Relaxed structures from a DFT study of HF adsorbed on hydroxylated monoclinic HfO2(-111), with 2.3 terminal OH, 2.3 bridging OH and 2.3 H2O per nm²

They can include metastable forms and reference structures, such as a clean host or a free molecule. Learned potentials proposed many of the starting structures, and made any amorphous part.

A slab (FH25Hf36O84), relaxed in r2SCAN+rVV10 with the first 54 atoms held:
146
Lattice="11.8704 0 0 -4.9449 11.0328 0 0 0 28" pbc="T T F"
H 5.781 0.335 5.001
H 0.175 4.016 5.002
H 6.436 7.677 5
H 2.74 1.61 5.149
H 3.403 8.965 5.148
O 3.085 2.509 5.249
H 2.27 3.106 5.204
H 9.008 5.277 5.155
O -2.521 6.178 5.25
H 8.532 6.772 5.204
O 3.746 9.864 5.249
H 2.93 10.46 5.204
O 6.57 0.337 5.549
O 0.965 4.016 5.55
O 7.226 7.679 5.548
H 7.351 2.435 5.778
H 1.745 6.111 5.779
H -3.86 9.795 5.774
O 7.866 3.129 6.224
O 2.26 6.805 6.224
O -3.345 10.486 6.223
O 10.631 0.476 6.784
O 5.026 4.154 6.785
O -0.58 7.831 6.784
O 4.208 0.469 6.934
O -1.397 4.146 6.936
O 4.867 7.824 6.936
Hf 9.511 2.274 7.338
Hf 3.906 5.952 7.338
Hf -1.699 9.63 7.337
Hf 3.778 2.548 7.42
Hf -1.828 6.225 7.42
Hf 4.438 9.903 7.42
O 8.237 0.675 7.487
O 2.632 4.353 7.487
O -2.974 8.031 7.483
Hf 6.253 0.118 7.598
O 1.75 1.951 7.561
Hf 0.649 3.796 7.598
O 8.016 5.628 7.565
Hf 6.913 7.473 7.598
O 2.41 9.307 7.561
Hf 0.501 0.396 7.899
Hf 6.766 4.074 7.9
Hf 1.161 7.751 7.899
O 5.815 2.093 8.199
O 0.21 5.771 8.199
O 6.476 9.449 8.198
O -0.583 2.231 8.48
O 5.682 5.909 8.48
O 0.077 9.586 8.479
O 8.479 3.11 8.806
O 2.873 6.789 8.806
O -2.731 10.466 8.805
O 3.738 2.85 9.465
O -1.867 6.521 9.46
O 4.396 10.197 9.46
O 6.617 0.163 9.84
O 1.016 3.838 9.841
O 7.277 7.513 9.84
O 0.207 0.293 10.022
O 6.471 3.971 10.022
O 0.864 7.646 10.021
Hf 5.457 1.999 10.37
Hf -0.141 5.669 10.362
Hf 6.119 9.349 10.361
O 4.205 0.416 10.608
Hf -0.262 2.294 10.618
O -1.398 4.09 10.609
Hf 6 5.968 10.622
O 4.868 7.769 10.625
Hf 0.396 9.648 10.616
O 9.646 1.683 10.807
Hf 8.511 3.479 10.807
O 4.04 5.364 10.81
Hf 2.9 7.161 10.809
O -1.565 9.037 10.808
Hf -2.7 10.841 10.808
Hf 8.391 0.103 11.039
Hf -2.813 7.453 11.036
Hf 2.794 3.78 11.053
O 1.772 1.807 11.401
O 8.039 5.476 11.399
O 2.43 9.159 11.397
O 7.233 1.941 11.577
O 1.628 5.613 11.576
O -3.978 9.289 11.571
O -1.091 6.6 11.942
O 5.179 10.295 11.937
O 4.523 2.943 11.954
O -0.252 2.639 12.633
O 6.019 6.292 12.644
O 0.405 9.993 12.625
O 8.828 3.54 12.944
O 3.222 7.216 12.942
O -2.385 10.888 12.932
O 2.436 3.679 13.208
O -3.177 7.344 13.184
O 3.093 11.03 13.181
Hf 1.479 1.695 13.526
Hf 7.761 5.363 13.516
Hf 2.128 9.062 13.527
Hf 7.589 1.957 13.818
Hf 1.989 5.642 13.818
Hf -3.62 9.315 13.783
O 0.24 0.13 13.889
O 5.602 1.412 13.878
O 0.006 5.089 13.918
O 0.892 7.495 13.858
O 6.256 8.762 13.869
Hf 4.476 3.226 14.014
O 6.519 3.822 13.956
Hf -1.135 6.903 13.978
Hf 5.126 10.58 13.971
Hf -1.271 3.496 14.103
Hf 4.971 7.185 14.078
Hf -0.617 10.856 14.093
O 9.64 1.62 14.482
O 4.049 5.307 14.495
O -1.585 8.976 14.477
O 3.212 1.606 14.618
O 9.489 5.299 14.634
O 3.877 8.982 14.627
O 0.385 2.648 15.199
O 6.697 6.426 15.228
O 1.042 10.02 15.185
H 7.199 7.214 15.55
H 1.558 10.739 15.606
H 0.901 3.337 15.652
O 7.255 1.526 15.827
O -3.979 8.926 15.819
O 1.676 5.42 15.861
H 5.844 2.42 16.211
O 5.045 3.014 16.173
H 0.358 6.332 16.207
O -0.455 6.928 16.155
H 6.584 9.922 16.201
O 5.805 10.553 16.158
H 11.133 0.399 16.289
H -0.114 7.825 16.28
H 8.029 1.528 16.397
H 2.461 5.431 16.417
H 6.324 5.692 16.405
H -3.196 8.899 16.377
H 5.337 3.85 16.603
F 5.996 5.214 17.217

A slab (FH25Hf36O84), relaxed in r2SCAN+rVV10 with the first 54 atoms held:
146
Lattice="11.8704 0 0 -4.9449 11.0328 0 0 0 28" pbc="T T F"
H 5.781 0.335 5.001
H 0.175 4.016 5.002
H 6.436 7.677 5
H 2.74 1.61 5.149
H 3.403 8.965 5.148
O 3.085 2.509 5.249
H 2.27 3.106 5.204
H 9.008 5.277 5.155
O -2.521 6.178 5.25
H 8.532 6.772 5.204
O 3.746 9.864 5.249
H 2.93 10.46 5.204
O 6.57 0.337 5.549
O 0.965 4.016 5.55
O 7.226 7.679 5.548
H 7.351 2.435 5.778
H 1.745 6.111 5.779
H -3.86 9.795 5.774
O 7.866 3.129 6.224
O 2.26 6.805 6.224
O -3.345 10.486 6.223
O 10.631 0.476 6.784
O 5.026 4.154 6.785
O -0.58 7.831 6.784
O 4.208 0.469 6.934
O -1.397 4.146 6.936
O 4.867 7.824 6.936
Hf 9.511 2.274 7.338
Hf 3.906 5.952 7.338
Hf -1.699 9.63 7.337
Hf 3.778 2.548 7.42
Hf -1.828 6.225 7.42
Hf 4.438 9.903 7.42
O 8.237 0.675 7.487
O 2.632 4.353 7.487
O -2.974 8.031 7.483
Hf 6.253 0.118 7.598
O 1.75 1.951 7.561
Hf 0.649 3.796 7.598
O 8.016 5.628 7.565
Hf 6.913 7.473 7.598
O 2.41 9.307 7.561
Hf 0.501 0.396 7.899
Hf 6.766 4.074 7.9
Hf 1.161 7.751 7.899
O 5.815 2.093 8.199
O 0.21 5.771 8.199
O 6.476 9.449 8.198
O -0.583 2.231 8.48
O 5.682 5.909 8.48
O 0.077 9.586 8.479
O 8.479 3.11 8.806
O 2.873 6.789 8.806
O -2.731 10.466 8.805
O 3.737 2.845 9.459
O -1.867 6.527 9.463
O 4.397 10.201 9.459
O 6.615 0.158 9.838
O 1.014 3.834 9.839
O 7.281 7.517 9.841
O 0.207 0.29 10.023
O 6.472 3.973 10.022
O 0.864 7.648 10.021
Hf 5.46 1.994 10.359
Hf -0.144 5.669 10.36
Hf 6.122 9.349 10.362
O 4.206 0.413 10.62
Hf -0.264 2.288 10.617
O -1.398 4.089 10.604
Hf 6 5.973 10.616
O 4.864 7.77 10.604
Hf 0.396 9.646 10.619
O 9.646 1.682 10.809
Hf 8.51 3.485 10.808
O 4.04 5.363 10.812
Hf 2.901 7.164 10.81
O -1.564 9.035 10.81
Hf -2.701 10.832 10.816
Hf 8.393 0.1 11.037
Hf 2.788 3.781 11.038
Hf -2.815 7.456 11.048
O 1.777 1.795 11.405
O 8.04 5.487 11.402
O 2.424 9.161 11.404
O 7.231 1.936 11.565
O 1.626 5.616 11.57
O -3.98 9.29 11.578
O 4.516 2.936 11.935
O -1.088 6.597 11.946
O 5.17 10.283 11.938
O -0.246 2.637 12.628
O 6.021 6.333 12.627
O 0.39 9.977 12.639
O 8.834 3.528 12.931
O 3.222 7.217 12.943
O -2.369 10.868 12.966
O 8.034 0.003 13.186
O 2.433 3.68 13.183
O -3.143 7.372 13.211
Hf 1.482 1.698 13.527
Hf 7.743 5.379 13.521
Hf 2.13 9.054 13.535
Hf 7.604 1.972 13.794
Hf 1.995 5.642 13.809
Hf -3.641 9.326 13.829
O 0.229 0.143 13.858
O 5.612 1.433 13.878
O 6.505 3.825 13.852
O 0.008 5.077 13.896
O 0.895 7.484 13.895
O 6.262 8.773 13.888
Hf 4.47 3.246 13.968
Hf -1.114 6.855 13.989
Hf 5.12 10.584 13.975
Hf -1.273 3.485 14.097
Hf 4.99 7.184 14.094
Hf -0.582 10.904 14.1
O 9.637 1.62 14.481
O 4.043 5.303 14.471
O 3.231 1.641 14.623
O 9.48 5.271 14.61
O -1.56 8.977 14.579
O 3.879 8.979 14.628
O 0.394 2.655 15.19
O 6.651 6.34 15.19
O 1.067 10.051 15.165
H 0.906 3.359 15.629
H 7.161 7.033 15.647
H 1.576 10.722 15.653
O 7.262 1.728 15.836
O 1.688 5.336 15.843
H -1.451 9.021 15.867
O -3.984 9.092 15.859
O 5.152 3.247 16.143
O 5.785 10.575 16.144
H 5.96 2.642 16.191
H 0.34 6.238 16.245
O -0.55 6.684 16.167
H 6.606 9.97 16.181
H 11.072 0.433 16.299
H 5.503 4.14 16.272
H 8.039 1.721 16.401
H 2.481 5.325 16.386
H -3.258 9.121 16.499
H -0.581 7.495 16.708
F -1.412 9.082 16.934

A slab (FH25Hf36O84), relaxed in r2SCAN+rVV10 with the first 54 atoms held:
146
Lattice="11.8704 0 0 -4.9449 11.0328 0 0 0 28" pbc="T T F"
H 5.781 0.335 5.001
H 0.175 4.016 5.002
H 6.436 7.677 5
H 2.74 1.61 5.149
H 3.403 8.965 5.148
O 3.085 2.509 5.249
H 2.27 3.106 5.204
H 9.008 5.277 5.155
O -2.521 6.178 5.25
H 8.532 6.772 5.204
O 3.746 9.864 5.249
H 2.93 10.46 5.204
O 6.57 0.337 5.549
O 0.965 4.016 5.55
O 7.226 7.679 5.548
H 7.351 2.435 5.778
H 1.745 6.111 5.779
H -3.86 9.795 5.774
O 7.866 3.129 6.224
O 2.26 6.805 6.224
O -3.345 10.486 6.223
O 10.631 0.476 6.784
O 5.026 4.154 6.785
O -0.58 7.831 6.784
O 4.208 0.469 6.934
O -1.397 4.146 6.936
O 4.867 7.824 6.936
Hf 9.511 2.274 7.338
Hf 3.906 5.952 7.338
Hf -1.699 9.63 7.337
Hf 3.778 2.548 7.42
Hf -1.828 6.225 7.42
Hf 4.438 9.903 7.42
O 8.237 0.675 7.487
O 2.632 4.353 7.487
O -2.974 8.031 7.483
Hf 6.253 0.118 7.598
O 1.75 1.951 7.561
Hf 0.649 3.796 7.598
O 8.016 5.628 7.565
Hf 6.913 7.473 7.598
O 2.41 9.307 7.561
Hf 0.501 0.396 7.899
Hf 6.766 4.074 7.9
Hf 1.161 7.751 7.899
O 5.815 2.093 8.199
O 0.21 5.771 8.199
O 6.476 9.449 8.198
O -0.583 2.231 8.48
O 5.682 5.909 8.48
O 0.077 9.586 8.479
O 8.479 3.11 8.806
O 2.873 6.789 8.806
O -2.731 10.466 8.805
O 3.739 2.856 9.457
O -1.862 6.542 9.457
O 4.403 10.199 9.451
O 6.624 0.156 9.831
O 1.019 3.845 9.838
O 7.273 7.517 9.849
O 0.207 0.298 10.02
O 6.466 3.978 10.026
O 0.866 7.644 10.024
Hf 5.47 1.988 10.339
Hf -0.148 5.675 10.355
Hf 6.127 9.349 10.357
O 4.206 0.41 10.575
Hf -0.267 2.3 10.613
O -1.405 4.091 10.561
O 4.865 7.767 10.623
Hf 0.398 9.642 10.611
Hf 5.993 5.982 10.676
O 9.654 1.691 10.83
Hf 8.505 3.502 10.801
O 4.037 5.355 10.834
Hf 2.913 7.155 10.823
O -1.555 9.034 10.831
Hf -2.698 10.841 10.803
Hf 8.399 0.107 11.019
Hf 2.782 3.779 11.037
Hf -2.822 7.457 11.04
O 1.775 1.811 11.39
O 8.028 5.498 11.39
O 2.447 9.147 11.393
O 7.232 1.951 11.551
O 1.623 5.62 11.581
O -3.975 9.298 11.564
O 4.509 2.891 11.924
O -1.121 6.54 11.948
O 5.174 10.272 11.923
O -0.209 2.741 12.619
O 0.432 10.037 12.607
O 5.987 6.3 12.707
O 8.851 3.558 12.918
O -2.357 10.906 12.928
O 3.272 7.197 13.033
O 8.043 0.036 13.136
O 2.467 3.7 13.2
O -3.17 7.38 13.19
Hf 1.493 1.715 13.501
Hf 7.732 5.387 13.513
Hf 2.15 9.071 13.502
O 0.23 0.181 13.719
O 0.854 7.523 13.69
Hf 7.619 1.97 13.775
O 6.518 3.776 13.849
Hf 1.95 5.684 13.798
Hf -3.6 9.356 13.799
O 5.631 1.372 13.891
Hf 4.517 3.108 13.931
Hf 5.137 10.65 13.943
O 0.043 5.111 14.048
Hf -1.144 6.926 13.974
O 6.297 8.827 13.993
Hf -1.278 3.527 14.091
Hf -0.607 10.825 14.089
Hf 5.019 7.317 14.286
O 9.643 1.669 14.455
O -1.558 8.975 14.455
O 3.233 1.597 14.632
O 4.067 5.158 14.557
O -2.375 5.305 14.622
O 3.883 9.123 14.569
O 0.356 2.578 15.199
O 6.75 6.279 15.161
O 1.048 9.977 15.184
H 4.059 5.27 15.519
H 1.575 10.674 15.618
O 7.287 1.598 15.813
H 0.877 3.154 15.772
O 1.859 5.95 15.844
O -3.822 9.469 15.847
H 7.194 6.724 15.889
H 11.108 0.684 16.14
H 0.49 6.593 16.134
O -0.422 7.065 16.109
O 5.851 10.8 16.097
H 5.985 2.492 16.182
O 5.222 3.157 16.154
F 4.421 7.061 16.184
H -0.209 8.003 16.214
H 6.694 10.247 16.178
H 5.68 4.001 16.275
H 2.577 6.4 16.313
H 8.07 1.579 16.372
H -3.049 9.424 16.413

A slab (FH25Hf36O84), relaxed in r2SCAN+rVV10 with the first 54 atoms held:
146
Lattice="11.8704 0 0 -4.9449 11.0328 0 0 0 28" pbc="T T F"
H 5.781 0.335 5.001
H 0.175 4.016 5.002
H 6.436 7.677 5
H 2.74 1.61 5.149
H 3.403 8.965 5.148
O 3.085 2.509 5.249
H 2.27 3.106 5.204
H 9.008 5.277 5.155
O -2.521 6.178 5.25
H 8.532 6.772 5.204
O 3.746 9.864 5.249
H 2.93 10.46 5.204
O 6.57 0.337 5.549
O 0.965 4.016 5.55
O 7.226 7.679 5.548
H 7.351 2.435 5.778
H 1.745 6.111 5.779
H -3.86 9.795 5.774
O 7.866 3.129 6.224
O 2.26 6.805 6.224
O -3.345 10.486 6.223
O 10.631 0.476 6.784
O 5.026 4.154 6.785
O -0.58 7.831 6.784
O 4.208 0.469 6.934
O -1.397 4.146 6.936
O 4.867 7.824 6.936
Hf 9.511 2.274 7.338
Hf 3.906 5.952 7.338
Hf -1.699 9.63 7.337
Hf 3.778 2.548 7.42
Hf -1.828 6.225 7.42
Hf 4.438 9.903 7.42
O 8.237 0.675 7.487
O 2.632 4.353 7.487
O -2.974 8.031 7.483
Hf 6.253 0.118 7.598
O 1.75 1.951 7.561
Hf 0.649 3.796 7.598
O 8.016 5.628 7.565
Hf 6.913 7.473 7.598
O 2.41 9.307 7.561
Hf 0.501 0.396 7.899
Hf 6.766 4.074 7.9
Hf 1.161 7.751 7.899
O 5.815 2.093 8.199
O 0.21 5.771 8.199
O 6.476 9.449 8.198
O -0.583 2.231 8.48
O 5.682 5.909 8.48
O 0.077 9.586 8.479
O 8.479 3.11 8.806
O 2.873 6.789 8.806
O -2.731 10.466 8.805
O 3.742 2.854 9.454
O -1.866 6.535 9.457
O 4.41 10.215 9.462
O 6.621 0.162 9.843
O 1.014 3.842 9.833
O 7.285 7.529 9.843
O 0.206 0.289 10.025
O 6.467 3.97 10.02
O 0.861 7.653 10.024
Hf 5.463 1.995 10.358
Hf -0.142 5.673 10.354
Hf 6.124 9.35 10.357
O 4.204 0.413 10.59
Hf -0.266 2.295 10.613
O -1.405 4.089 10.582
Hf 6 5.976 10.615
O 4.864 7.768 10.568
Hf 0.392 9.655 10.649
O 9.654 1.674 10.835
Hf 8.508 3.482 10.806
O 4.051 5.365 10.832
Hf 2.903 7.172 10.806
O -1.568 9.041 10.832
Hf -2.691 10.848 10.811
Hf 8.389 0.097 11.042
Hf 2.788 3.788 11.027
Hf -2.816 7.453 11.04
O 1.773 1.812 11.381
O 8.031 5.479 11.382
O 2.437 9.167 11.383
O 7.231 1.936 11.569
O 1.628 5.626 11.558
O -3.973 9.304 11.6
O 4.501 2.904 11.934
O -1.109 6.579 11.934
O 5.164 10.218 11.96
O -0.233 2.691 12.616
O 6.045 6.402 12.625
O 0.423 10.016 12.66
O 8.842 3.549 12.934
O 3.253 7.235 12.933
O -2.343 10.941 12.966
O 8.048 0.013 13.19
O 2.433 3.708 13.163
O -3.201 7.346 13.189
Hf 1.483 1.728 13.498
Hf 7.756 5.377 13.504
Hf 2.146 9.062 13.511
O 0.224 0.163 13.746
Hf 7.595 1.977 13.802
O 6.487 3.827 13.761
Hf 1.994 5.662 13.793
O 0.902 7.487 13.811
Hf -3.582 9.349 13.763
O 0.016 5.086 13.927
O 5.612 1.423 13.984
Hf 4.472 3.259 13.957
Hf -1.131 6.904 13.961
Hf 5.148 10.597 13.974
Hf -1.271 3.515 14.09
Hf 5.004 7.194 14.106
O 6.346 8.78 14.119
Hf -0.612 10.879 14.199
O -1.57 8.917 14.372
O 9.649 1.626 14.459
O 4.041 5.328 14.467
O 3.202 1.72 14.627
O 9.479 5.302 14.635
O 3.906 8.991 14.624
O 0.368 2.63 15.205
O 6.615 6.219 15.213
O 1.103 9.934 15.174
H 0.888 3.325 15.643
O 1.687 5.431 15.846
H 7.156 6.788 15.771
F -3.632 9.707 15.821
H 1.58 10.528 15.768
O 7.336 1.948 15.861
O 5.18 3.35 16.128
O -0.441 6.946 16.137
H 11.049 0.732 16.154
H 6.025 2.79 16.18
H 5.488 4.267 16.195
H 0.38 6.362 16.186
H 6.725 10.349 16.19
O 5.862 10.824 16.151
H -0.12 7.85 16.263
H 8.127 1.957 16.405
H 2.483 5.437 16.384
H -2.134 10.277 16.358
O -1.317 10.829 16.378
H 3.314 0.707 16.495

A slab (FH25Hf36O84), relaxed in r2SCAN+rVV10 with the first 54 atoms held:
146
Lattice="11.8704 0 0 -4.9449 11.0328 0 0 0 28" pbc="T T F"
H 5.781 0.335 5.001
H 0.175 4.016 5.002
H 6.436 7.677 5
H 2.74 1.61 5.149
H 3.403 8.965 5.148
O 3.085 2.509 5.249
H 2.27 3.106 5.204
H 9.008 5.277 5.155
O -2.521 6.178 5.25
H 8.532 6.772 5.204
O 3.746 9.864 5.249
H 2.93 10.46 5.204
O 6.57 0.337 5.549
O 0.965 4.016 5.55
O 7.226 7.679 5.548
H 7.351 2.435 5.778
H 1.745 6.111 5.779
H -3.86 9.795 5.774
O 7.866 3.129 6.224
O 2.26 6.805 6.224
O -3.345 10.486 6.223
O 10.631 0.476 6.784
O 5.026 4.154 6.785
O -0.58 7.831 6.784
O 4.208 0.469 6.934
O -1.397 4.146 6.936
O 4.867 7.824 6.936
Hf 9.511 2.274 7.338
Hf 3.906 5.952 7.338
Hf -1.699 9.63 7.337
Hf 3.778 2.548 7.42
Hf -1.828 6.225 7.42
Hf 4.438 9.903 7.42
O 8.237 0.675 7.487
O 2.632 4.353 7.487
O -2.974 8.031 7.483
Hf 6.253 0.118 7.598
O 1.75 1.951 7.561
Hf 0.649 3.796 7.598
O 8.016 5.628 7.565
Hf 6.913 7.473 7.598
O 2.41 9.307 7.561
Hf 0.501 0.396 7.899
Hf 6.766 4.074 7.9
Hf 1.161 7.751 7.899
O 5.815 2.093 8.199
O 0.21 5.771 8.199
O 6.476 9.449 8.198
O -0.583 2.231 8.48
O 5.682 5.909 8.48
O 0.077 9.586 8.479
O 8.479 3.11 8.806
O 2.873 6.789 8.806
O -2.731 10.466 8.805
O 3.738 2.86 9.457
O -1.853 6.538 9.458
O 4.391 10.184 9.455
O 6.611 0.158 9.831
O 7.277 7.514 9.84
O 1.022 3.855 9.85
O 0.202 0.288 10.019
O 6.464 3.97 10.022
O 0.864 7.647 10.018
Hf 5.459 1.992 10.352
Hf -0.139 5.679 10.363
Hf 6.119 9.348 10.361
O 4.194 0.41 10.592
Hf -0.263 2.297 10.612
O -1.394 4.088 10.575
Hf 6.009 5.966 10.644
O 4.874 7.763 10.63
Hf 0.386 9.645 10.607
O 9.655 1.679 10.808
Hf 8.515 3.482 10.799
O 4.045 5.372 10.846
Hf 2.919 7.176 10.818
O -1.568 9.03 10.826
Hf -2.709 10.832 10.808
Hf 8.391 0.106 11.021
Hf 2.789 3.785 11.046
Hf -2.823 7.445 11.039
O 1.769 1.8 11.379
O 8.064 5.476 11.36
O 2.41 9.16 11.393
O 7.232 1.94 11.552
O 1.654 5.654 11.59
O -3.996 9.281 11.579
O 4.497 2.901 11.928
O 5.169 10.281 11.934
O -1.112 6.554 11.951
O -0.237 2.682 12.623
O 0.395 10.024 12.623
O 6.063 6.261 12.661
O 8.865 3.534 12.924
O -2.409 10.889 12.937
O 8.041 0.012 13.138
O 3.292 7.361 13.086
O 2.394 3.66 13.182
O -3.189 7.348 13.187
Hf 1.484 1.705 13.498
Hf 7.786 5.338 13.493
Hf 2.064 9.104 13.51
O 0.859 7.522 13.717
O 0.212 0.147 13.791
Hf 7.586 1.964 13.794
O 6.516 3.775 13.817
Hf 2.022 5.676 13.807
Hf -3.664 9.305 13.803
O 5.61 1.376 13.903
Hf 4.475 3.196 13.953
O 0.065 5.099 14.021
Hf -1.131 6.916 13.981
O 6.151 8.783 14.001
Hf 5.145 10.674 13.957
Hf -1.251 3.522 14.104
Hf -0.659 10.863 14.098
Hf 5.05 7.064 14.229
O 4.056 5.193 14.334
O -1.611 8.974 14.449
O 9.641 1.649 14.472
O 3.204 1.61 14.633
O -2.347 5.293 14.625
O 3.668 9.395 14.891
O 0.363 2.578 15.206
O 6.78 6.188 15.173
O 0.939 9.979 15.217
H 0.902 3.181 15.735
H 3.848 8.88 15.7
H 1.488 10.65 15.66
O 7.277 1.711 15.837
O 1.852 5.852 15.844
H 7.223 6.778 15.794
O -3.922 9.221 15.851
O 5.147 3.224 16.134
O -0.392 7.065 16.112
F 4.423 7.305 16.134
O 5.837 10.703 16.142
H 11.127 0.569 16.241
H 5.971 2.647 16.187
H 0.504 6.573 16.153
H -0.161 8.002 16.202
H 6.649 10.104 16.198
H 5.452 4.128 16.296
H 2.658 6.068 16.328
H 8.068 1.699 16.382
H -3.127 9.212 16.39
